Relaxed crystal structures

PdSn (P213), relaxed in r2SCAN:
{"group": "P2_13", "cell": {"a": 5.31}, "sites": [["Pd", "4a", 0.1524, 0.1524, 0.1524], ["Sn", "4a", 0.8416, 0.8416, 0.8416]]}

Pd2GaSi (P63/mmc), relaxed in r2SCAN:
{"group": "P6_3/mmc", "cell": {"a": 4.018, "c": 8.744}, "sites": [["Pd", "4f", "1/3", "2/3", 0.593], ["Si", "2a", 0, 0, 0], ["Ga", "2c", "1/3", "2/3", 0.25]]}

Pd2InGa (P21), relaxed in r2SCAN:
{"group": "P2_1", "cell": {"a": 10.169, "b": 5.087, "c": 5.065, "beta": 89.53}, "sites": [["Pd", "2a", 0.064, 0.1236, 0.886], ["Pd", "2a", 0.5795, 0.142, 0.9051], ["Pd", "2a", 0.1637, 0.8396, 0.3907], ["Pd", "2a", 0.697, 0.8636, 0.4001], ["Ga", "2a", 0.9265, 0.8214, 0.5933], ["Ga", "2a", 0.8353, 0.1507, 0.0932], ["In", "2a", 0.4187, 0.8505, 0.5877], ["In", "2a", 0.3204, 0.1534, 0.0885]]}
